Relaxed point defects in BaLa2O4 (Pnma)

Each is one defect in a periodic cell, named by the atoms that it adds and removes. Nearby atoms may have rearranged, and its site needn't be the most stable one. Unless it was free, the lattice is the bulk crystal's, which may come from another functional.

Ba in place of one La atom (Ba25La47O96, charge -1), relaxed in r2SCAN:
168
Lattice="-10.7143 -11.1082 0 10.7143 -11.1082 0 -10.7143 0 12.6512" pbc="T T T"
O 1.365 -19.443 0.161
O 1.348 -15.733 0.184
O -9.351 -12.029 0.161
O 1.352 -12.029 0.19
O 1.355 -8.337 0.191
O 1.35 -4.633 0.184
O -6.076 -15.743 0.963
O 4.639 -15.73 0.963
O -6.075 -12.033 0.963
O 4.624 -12.035 0.971
O -6.074 -8.331 0.964
O 4.626 -8.33 0.973
La -0.783 -19.441 1.428
La -4.454 -17.589 1.396
La -0.788 -15.74 1.439
La -4.444 -13.886 1.388
La 6.259 -13.884 1.395
La -0.786 -12.031 1.438
La -4.461 -10.182 1.393
La 6.264 -10.182 1.413
La -0.782 -8.335 1.439
La -4.441 -6.479 1.389
La -0.787 -4.626 1.439
La -0.787 -0.923 1.426
Ba 2.699 -17.588 1.831
Ba -8.017 -13.885 1.831
Ba 2.689 -13.883 1.845
Ba -8.046 -10.183 1.85
Ba 2.68 -10.183 1.825
Ba 2.692 -6.483 1.847
O -3.06 -19.439 2.225
O -3.058 -15.738 2.214
O -3.058 -12.031 2.23
O 7.652 -12.034 2.224
O -3.056 -8.335 2.23
O -3.057 -4.627 2.214
O -10.842 -10.183 2.634
O -0.118 -17.584 2.724
O -0.104 -13.883 2.728
O -0.104 -10.184 2.735
O -0.103 -6.484 2.729
O -0.118 -2.782 2.723
O -5.471 -17.585 3.569
O -5.397 -13.909 3.58
O -5.463 -10.182 3.567
O 5.256 -10.183 3.572
O -5.395 -6.455 3.58
O -5.472 -2.78 3.567
O -8.3 -12.238 3.95
O -8.299 -8.128 3.95
O -8.42 -15.762 4.074
O 2.294 -15.713 4.073
O 2.299 -12.03 4.07
O 2.299 -8.336 4.07
Ba -2.676 -17.587 4.471
Ba -2.662 -13.892 4.465
Ba -13.295 -10.182 4.484
Ba -2.659 -10.183 4.461
Ba -2.661 -6.474 4.465
Ba -2.677 -2.779 4.47
La -6.124 -12.057 4.837
La -6.123 -8.306 4.838
La -6.138 -19.442 4.859
La -6.153 -15.736 4.866
La -9.831 -13.879 4.896
La 0.902 -13.886 4.906
La 4.577 -12.032 4.859
La 0.908 -10.183 4.909
La -9.83 -6.489 4.897
La 0.903 -6.482 4.908
La -6.153 -4.629 4.864
Ba -9.646 -10.183 4.98
O -0.731 -15.719 5.338
O -0.729 -12.029 5.333
O -0.729 -8.338 5.333
O -0.731 -4.649 5.337
O -11.536 -12.158 5.386
O -11.535 -8.207 5.389
O -4.03 -19.442 6.126
O -4.008 -15.74 6.124
O -14.743 -12.031 6.126
O -3.984 -12.035 6.123
O -3.983 -8.331 6.124
O -4.009 -4.626 6.124
O -6.721 -17.587 6.515
O -6.697 -13.888 6.521
O -6.753 -10.181 6.486
O 3.978 -10.182 6.506
O -6.697 -6.475 6.52
O -6.721 -2.777 6.514
O -9.991 -17.592 7.296
O -9.965 -13.889 7.308
O 0.725 -13.882 7.295
O 0.718 -10.182 7.294
O -9.964 -6.476 7.31
O -10.032 -10.183 7.548
La -11.616 -15.728 7.721
La -0.901 -15.747 7.721
La -11.628 -12.033 7.743
La -0.916 -12.034 7.714
La -11.624 -8.333 7.746
La -0.919 -8.332 7.714
La -4.578 -17.591 7.77
La -4.572 -13.887 7.767
La -15.301 -10.181 7.762
La -4.584 -10.183 7.754
La -4.572 -6.477 7.768
La -4.579 -2.773 7.769
Ba -8.056 -19.439 8.157
Ba -8.051 -15.732 8.159
Ba -8.052 -12.041 8.186
Ba 2.658 -12.033 8.157
Ba -8.051 -8.323 8.186
Ba -8.05 -4.632 8.159
O -13.031 -13.901 8.575
O -2.299 -13.89 8.555
O -13.049 -10.183 8.576
O -2.316 -10.184 8.552
O -13.03 -6.464 8.576
O -2.299 -6.475 8.554
O -5.276 -19.437 9.059
O -5.264 -15.734 9.058
O -15.99 -12.035 9.058
O -5.26 -12.027 9.057
O -5.26 -8.338 9.057
O -5.264 -4.63 9.058
O -10.624 -19.438 9.886
O -10.618 -15.739 9.897
O 0.093 -12.034 9.886
O -10.616 -4.626 9.897
O -10.667 -12.069 9.953
O -10.667 -8.297 9.955
O -7.663 -17.582 10.394
O -7.658 -13.878 10.405
O -18.377 -10.182 10.387
O -7.665 -10.182 10.415
O -7.657 -6.487 10.404
O -7.663 -2.782 10.394
Ba -13.41 -15.736 10.788
Ba -13.419 -12.036 10.799
Ba -2.697 -12.032 10.786
Ba -13.417 -8.328 10.8
Ba -2.697 -8.331 10.787
Ba -13.409 -4.628 10.788
La -9.937 -21.29 11.176
La -9.937 -17.592 11.182
La -6.265 -15.735 11.231
La -9.937 -13.894 11.201
La -16.99 -12.035 11.233
La -6.263 -12.029 11.241
La -9.956 -10.184 11.157
La -16.989 -8.33 11.234
La -6.261 -8.337 11.242
La -9.933 -6.472 11.203
La -6.265 -4.63 11.231
La -9.937 -2.774 11.182
O -15.356 -13.887 11.655
O -4.636 -13.878 11.658
O -15.36 -10.182 11.658
O -4.636 -10.182 11.67
O -15.355 -6.477 11.656
O -4.635 -6.486 11.659
O -12.076 -17.578 12.421
O -12.082 -10.184 12.445
O -1.37 -10.182 12.405
O -12.077 -2.787 12.421
O -12.088 -13.888 12.452
O -12.086 -6.478 12.453

O in place of one Ba atom (Ba11La24O49, charge -4), loosely relaxed in r2SCAN:
84
Lattice="10.7143 0 0 0 11.1082 0 0 0 12.6512" pbc="T T T"
O 1.189 2.878 0.041
O 1.304 10.04 0.039
O 1.327 6.51 0.073
O 4.628 3.09 0.692
O 4.696 6.561 0.921
O 4.612 10.032 0.977
La 9.767 2.732 1.346
La 6.255 4.7 1.301
La 9.989 6.45 1.401
La 6.34 8.399 1.355
La 9.976 10.176 1.424
La 5.338 1.074 1.686
Ba 2.698 8.335 1.813
Ba 2.62 3.97 1.986
O 7.54 2.832 2.151
O 7.716 6.476 2.203
O 7.797 10.011 2.279
O 10.582 4.526 2.667
O 0.016 8.3 2.654
O 10.427 0.982 2.772
O 3.42 1.698 2.946
O 5.198 4.557 3.54
O 5.281 8.289 3.579
O 5.773 0.79 3.948
O 2.275 6.457 4.163
Ba 8.209 0.877 4.391
Ba 7.943 4.554 4.411
Ba 8.015 8.308 4.449
O 2.306 10.026 4.354
La 1.14 0.941 4.666
La 4.539 2.645 4.835
La 0.74 4.69 4.937
La 4.548 6.412 4.854
La 0.867 8.311 4.93
La 4.606 10.125 4.875
O 2.196 2.952 5.153
O 9.844 2.898 5.339
O 9.862 6.5 5.334
O 9.972 10.072 5.296
O 6.719 6.454 6.139
O 6.715 2.826 6.186
O 6.771 10.067 6.211
O 4.053 0.832 6.551
O 4.09 4.756 6.624
O 4.049 8.305 6.551
O 0.707 0.887 7.122
O 0.662 4.714 7.332
O 0.714 8.294 7.325
La 6.191 0.906 7.683
La 9.795 2.758 7.676
La 9.746 6.485 7.731
La 9.82 10.184 7.667
La 6.156 4.636 7.776
La 6.136 8.336 7.81
Ba 2.585 2.798 7.912
Ba 2.674 6.495 8.142
Ba 2.651 10.216 8.119
O 8.43 0.913 8.541
O 8.437 4.598 8.594
O 8.42 8.362 8.608
O 5.619 2.731 9.069
O 5.504 6.494 9.115
O 5.498 10.221 9.081
O 0.14 2.726 9.823
O 0.161 10.247 9.812
O 0.013 6.478 9.875
O 3.079 0.918 10.282
O 3.043 4.662 10.273
O 3.058 8.323 10.326
Ba 7.973 2.762 10.779
Ba 8.008 6.514 10.786
Ba 8.004 10.246 10.819
La 4.44 2.789 11.077
La 0.768 4.619 11.122
La 0.758 8.346 11.122
La 4.424 6.482 11.243
La 4.443 10.197 11.243
La 0.877 0.928 11.252
O 6.135 4.708 11.546
O 6.107 8.379 11.604
O 5.931 0.925 11.732
O 9.429 0.889 12.358
O 9.298 4.648 12.397
O 9.319 8.336 12.424

O in place of one Ba atom (Ba11La24O49, charge -3, atomic moments summing to 0.9 μB), loosely relaxed in r2SCAN:
84
Lattice="10.7143 0 0 0 11.1082 0 0 0 12.6512" pbc="T T T"
O 1.225 2.92 0.087
O 1.342 6.477 0.146
O 1.219 10.04 0.085
O 4.681 2.953 0.858
O 4.619 6.472 0.928
O 4.674 10.011 0.878
La 6.297 4.645 1.323
La 6.29 8.329 1.329
La 9.872 2.756 1.416
La 9.956 6.482 1.414
La 9.871 10.201 1.42
La 5.786 0.934 1.566
Ba 2.684 4.412 1.846
Ba 2.66 8.528 1.853
O 7.592 2.784 2.14
O 7.609 10.154 2.132
O 7.694 6.48 2.229
O 10.575 4.598 2.692
O 10.566 8.356 2.699
O 10.415 0.928 2.836
O 3.863 0.985 3.224
O 5.242 4.604 3.55
O 5.246 8.347 3.556
O 5.866 0.889 3.967
O 2.27 6.485 4.076
O 2.228 2.967 4.418
Ba 7.971 4.608 4.447
Ba 7.973 8.34 4.442
O 2.228 9.991 4.38
Ba 8.259 0.914 4.486
La 1.113 0.925 4.729
La 4.558 2.732 4.808
La 4.521 6.475 4.831
La 4.542 10.217 4.811
La 0.808 4.675 4.925
La 0.808 8.29 4.931
O 9.94 2.875 5.349
O 9.831 6.478 5.355
O 9.947 10.081 5.352
O 6.673 6.477 6.109
O 6.72 2.855 6.182
O 6.719 10.101 6.187
O 3.986 0.918 6.521
O 4.007 8.298 6.533
O 4.009 4.674 6.551
O 0.739 0.925 7.157
O 0.698 4.669 7.332
O 0.698 8.292 7.335
La 6.161 0.929 7.673
La 9.814 2.764 7.702
La 9.747 6.478 7.737
La 9.82 10.191 7.7
La 6.113 4.624 7.771
La 6.115 8.338 7.77
Ba 2.629 2.771 8.089
Ba 2.643 10.197 8.107
Ba 2.66 6.484 8.151
O 8.413 0.922 8.528
O 8.412 4.598 8.589
O 8.408 8.359 8.585
O 5.469 10.221 9.038
O 5.508 2.74 9.056
O 5.438 6.483 9.068
O 0.156 2.721 9.851
O 0.009 6.48 9.888
O 0.149 10.244 9.852
O 3.077 0.927 10.329
O 3.043 4.625 10.342
O 3.039 8.337 10.349
Ba 8.005 2.75 10.796
Ba 7.99 6.488 10.775
Ba 8.012 10.222 10.798
La 0.746 4.624 11.145
La 0.746 8.342 11.137
La 4.457 2.773 11.186
La 4.405 6.487 11.234
La 4.464 10.185 11.195
La 0.877 0.929 11.298
O 6.095 4.67 11.577
O 6.095 8.311 11.576
O 6.02 0.921 11.712
O 9.423 0.927 12.382
O 9.28 4.636 12.421
O 9.287 8.326 12.419
